Relaxed crystal structures

Mn3Rh (Pm-3m), relaxed in PBE:
{"group": "Pm-3m", "cell": {"a": 3.687}, "sites": [["Rh", "1a", 0, 0, 0], ["Mn", "3c", 0, 0.5, 0.5]]}

MnRhSi (Pnma), relaxed in PBE:
{"group": "Pnma", "cell": {"a": 5.982, "b": 3.81, "c": 7.247}, "sites": [["Mn", "4c", 0.0312, 0.25, 0.6818], ["Rh", "4c", 0.1612, 0.25, 0.0645], ["Si", "4c", 0.7632, 0.25, 0.1219]]}

Mn2RhPt (P4/mmm), relaxed in PBE:
{"group": "P4/mmm", "cell": {"a": 3.9, "c": 3.675}, "sites": [["Rh", "1a", 0, 0, 0], ["Pt", "1c", 0.5, 0.5, 0], ["Mn", "2e", 0, 0.5, 0.5]]}

Mn2RhIr (P4/mmm), relaxed in PBE:
{"group": "P4/mmm", "cell": {"a": 3.837, "c": 3.626}, "sites": [["Rh", "1a", 0, 0, 0], ["Ir", "1c", 0.5, 0.5, 0], ["Mn", "2e", 0, 0.5, 0.5]]}

Mn2RhSn (I-4m2), relaxed in PBE:
{"group": "I-4m2", "cell": {"a": 4.036, "c": 7.467}, "sites": [["Sn", "2a", 0, 0, 0], ["Mn", "2b", 0, 0, 0.5], ["Mn", "2c", 0, 0.5, 0.25], ["Rh", "2d", 0, 0.5, 0.75]]}

MnRhIr2 (P4/mmm), relaxed in PBE:
{"group": "P4/mmm", "cell": {"a": 2.708, "c": 7.509}, "sites": [["Mn", "1a", 0, 0, 0], ["Rh", "1b", 0, 0, 0.5], ["Ir", "2h", 0.5, 0.5, 0.2394]]}

Mn2Rh2Ir (I4/mmm), relaxed in PBE:
{"group": "I4/mmm", "cell": {"a": 2.707, "c": 18.349}, "sites": [["Ir", "2a", 0, 0, 0], ["Mn", "4e", 0, 0, 0.4007], ["Rh", "4e", 0, 0, 0.196]]}

MnRhAs (P-62m), relaxed in PBE:
{"group": "P-62m", "cell": {"a": 6.491, "c": 3.643}, "sites": [["Mn", "3g", 0.5977, 0, 0.5], ["Rh", "3f", 0.2638, 0, 0], ["As", "2c", "1/3", "2/3", 0], ["As", "1b", 0, 0, 0.5]]}
